Computed properties of NbAg2 (P6/mmm)

This crystal was modelled from NbCu2 (P6/mmm; itself a constructed crystal) by replacing Cu by Ag.

r2SCAN: meta-GGA DFT (our DFT code), gave the structure
HSE06: hybrid DFT (our DFT code), relaxed for itself
PBEsol: plane-wave DFT (our DFT code), relaxed for itself

Computing times, on virtual CPUs of a shared AMD EPYC server
Method | k-points | One run
r2SCAN (our DFT code) | 10×10×15 | 31 s on 1 CPU
PBEsol (our DFT code) | 10×10×15 | 45 s on 1 CPU
OFR2 (VASP) | 10×10×15 | not given
TPSS (VASP) | 10×10×15 | not given
HSE06 (our DFT code) | 8×8×12 | 24 s on 4 CPUs
RPA@r2SCAN (VASP) | n/a | not given
One run is the wall time to compute the 3-atom cell from scratch, at fixed geometry with those k-points, plus any analysis of its bands, orbitals and charges, which differs between methods. The RPA's time for a cell covers about twenty starts of its program, on the primitive cell and several k-meshes, which count as one run.

HSE06 tends to make a metal's bands too wide and its moments too large, so a GGA is often nearer to measurement. The density of states is a broadened average over interpolated bands, and can be 20% or more from the value at the Fermi level itself.

The crystal is hexagonal (P6/mmm). Its primitive cell in POSCAR format:
NbAg2
1.0
4.6887 0 0
-2.3444 4.0606 0
0 0 2.6955
Ag Nb
2 1
Direct
0.3333 0.6667 0.5
0.6667 0.3333 0.5
0 0 0

Property | r2SCAN | HSE06 | PBEsol
Formation energy (eV/atom) | 0.246 | 0.297 | 0.179
Volume per atom (Å³) | 17.11 | 17.14 | 16.66
Bulk modulus (GPa) | 149 | 142 | 161
Density of states at E_F (states/eV per atom) | 0.27 | 0.24 | 0.29
Shear modulus (GPa) | 66 | 66 | 71
Debye temperature from elasticity (K) | 332 | 333 | 343

It has no band gap in r2SCAN, and the states at the Fermi level are mainly Nb d. It has none in HSE06 either. The machine-learned potential MACE-MPA-0 disagrees on the shear modulus, giving 37 GPa. Local-orbital BLYP in the program SIESTA disagrees on the shear modulus, giving 46 GPa.

At 0 K, PBEsol finds no imaginary vibration at the zone centre, though the machine-learned potential MACE-MPA-0 finds a vibration that is very soft or unstable. In r2SCAN it is unstable against its elements. The RPA's numerical error is about 5 meV per atom in a crystal with a clear gap and 15 in one without, or at times three times that, so it doesn't resolve smaller differences. In RPA@r2SCAN (VASP), at the r2SCAN geometry, this crystal's formation energy from the elements is 0.238 eV/atom.